Relaxed structures: Hg0.125Cd0.875Se/CdS0.375Se0.5625Te0.0625 on GaSb(110)

Each layer is strained to the substrate's lattice, and an alloy is one quasirandom cell.

Bulk Hg0.125Cd0.875Se, strained in its (110) plane (14 Cd, 2 Hg and 16 Se atoms), relaxed in r2SCAN+rVV10:
32
Lattice="8.6394 0 0 0 12.218 0 0 0 8.6737" pbc="T T T"
Cd 4.319 0.004 1.088
Se 2.16 4.594 1.099
Se 6.48 4.581 1.085
Cd 4.324 6.114 1.084
Cd 8.636 6.115 1.084
Se 2.175 10.674 1.085
Se 6.462 10.672 1.085
Hg 8.637 12.215 1.089
Se -0.001 1.537 3.268
Se 4.32 1.525 3.253
Cd 2.164 3.055 3.251
Cd 6.476 3.06 3.253
Se -0.001 7.636 3.253
Se 4.32 7.634 3.253
Cd 2.16 9.163 3.257
Cd 6.479 9.162 3.258
Cd 4.32 -0.001 5.417
Se 2.161 4.596 5.403
Se 6.48 4.583 5.421
Cd 4.324 6.115 5.421
Cd 8.635 6.116 5.421
Se 2.161 10.687 5.421
Se 6.479 10.686 5.421
Cd 0 12.212 5.418
Se 4.336 1.513 7.589
Se 8.626 1.525 7.576
Hg 2.164 3.061 7.587
Cd 6.477 3.066 7.59
Se 0 7.634 7.589
Se 4.32 7.632 7.589
Cd 2.16 9.162 7.585
Cd 6.479 9.161 7.585

A superlattice of the two layers (60 Cd, 4 Hg, 12 S, 50 Se and 2 Te atoms), relaxed in r2SCAN:
128
Lattice="8.6394 0 0 0 12.218 0 0 0 34.2636" pbc="T T T"
Hg 0 0.049 1.034
Cd 4.318 0.023 1.086
Se 2.151 4.574 1.095
Se 6.488 4.576 1.122
Cd -0.001 6.115 1.087
Cd 4.321 6.096 1.09
Se 2.165 10.701 1.09
Se 6.473 10.703 1.079
Se 0 7.645 3.248
Se 4.321 7.643 3.243
Cd 6.482 9.177 3.248
Se 0 1.542 3.255
Se 4.319 1.531 3.266
Cd 2.163 3.065 3.265
Cd 6.476 3.064 3.284
Cd 2.158 9.173 3.255
Cd 4.32 0.002 5.424
Se 2.161 4.61 5.413
Se 6.479 4.602 5.432
Cd 4.323 6.136 5.421
Cd 8.637 6.133 5.425
Se 2.162 10.691 5.422
Se 6.479 10.689 5.422
Cd 0.002 12.213 5.404
Se 4.336 1.516 7.595
Se 8.628 1.524 7.568
Hg 2.164 3.067 7.593
Cd 6.479 3.067 7.584
Se 0 7.648 7.597
Se 4.319 7.648 7.592
Cd 2.158 9.177 7.591
Cd 6.481 9.178 7.596
Se 6.481 4.6 9.733
Cd 4.317 0.015 9.773
Hg 8.638 0.006 9.764
Se 2.159 4.602 9.777
Cd -0.001 6.128 9.766
Cd 4.321 6.125 9.756
Se 2.174 10.68 9.769
Se 6.461 10.677 9.779
Se 4.32 1.553 11.927
Se 8.636 1.56 11.938
Cd 2.161 3.083 11.945
Cd 6.477 3.089 11.895
Se 4.323 7.625 11.935
Cd 2.158 9.143 11.927
Se 8.635 7.624 11.951
Cd 6.48 9.158 11.95
Se 2.16 4.608 14.116
Se 6.478 4.601 14.066
Cd 4.321 6.145 14.136
Se 2.161 10.692 14.066
Se 6.476 10.687 14.108
Cd 0.001 12.204 14.063
Cd 4.315 12.215 14.064
Cd 8.637 6.143 14.156
Cd 6.482 2.936 16.116
Se 0.008 1.427 16.278
Se 4.314 1.426 16.285
Hg 2.162 3.017 16.255
Se 0.016 7.731 16.287
Se 4.303 7.736 16.26
Cd 2.157 9.294 16.311
Cd 6.481 9.255 16.347
Se 2.143 4.567 18.433
Te 6.49 4.564 18.373
Cd 4.228 6.176 18.396
S 2.149 10.723 18.426
S 6.489 10.718 18.439
Cd 0.082 6.223 18.462
Cd 4.319 12.112 18.469
Cd 8.637 12.141 18.475
S 0.018 1.47 20.52
S 4.3 1.468 20.49
Cd 6.477 2.827 20.549
Cd 2.16 2.902 20.503
S 0.013 7.706 20.53
Se 4.307 7.711 20.54
Cd 2.098 9.184 20.468
Cd 6.541 9.157 20.466
Cd 0.007 0.062 22.647
Se 2.138 4.543 22.601
Se 6.504 4.537 22.591
Cd 0 6.137 22.565
Cd 4.323 6.062 22.632
Se 2.139 10.73 22.61
Se 6.502 10.726 22.611
Cd 4.315 12.214 22.569
Cd 6.549 2.898 24.673
Cd 2.096 2.978 24.744
Se 0.014 7.701 24.729
Se 4.308 7.705 24.732
S 0.023 1.465 24.773
Se 4.302 1.474 24.76
Cd 6.482 9.233 24.806
Cd 2.159 9.258 24.801
Se 2.137 4.539 26.882
Te 6.497 4.551 26.906
Cd 0.089 6.213 26.915
Cd 4.224 6.151 26.864
S 2.141 10.747 26.879
S 6.501 10.743 26.871
Cd 4.323 12.123 26.916
Cd 0 12.189 26.869
Cd 2.099 9.215 28.928
Cd 6.545 9.179 28.899
S 0.021 1.454 28.967
S 4.299 1.451 28.963
Cd 2.161 2.887 28.964
S 0.018 7.726 28.963
Se 4.306 7.729 28.983
Cd 6.478 2.803 29.076
Se 2.137 4.547 31.037
Cd 8.638 6.128 30.967
Cd 4.315 -0.001 31.057
Cd 0.006 0.077 31.119
Se 6.505 4.542 31.089
Cd 4.323 6.053 31.051
Se 2.136 10.729 31.098
Se 6.504 10.731 31.059
S 0.001 1.56 33.196
Se 4.319 1.561 33.198
Cd 2.096 3.026 33.215
Se 4.324 7.62 33.198
Se 8.635 7.619 33.172
Cd 2.158 9.141 33.211
Cd 6.481 9.159 33.187
Cd 6.544 3.02 33.26
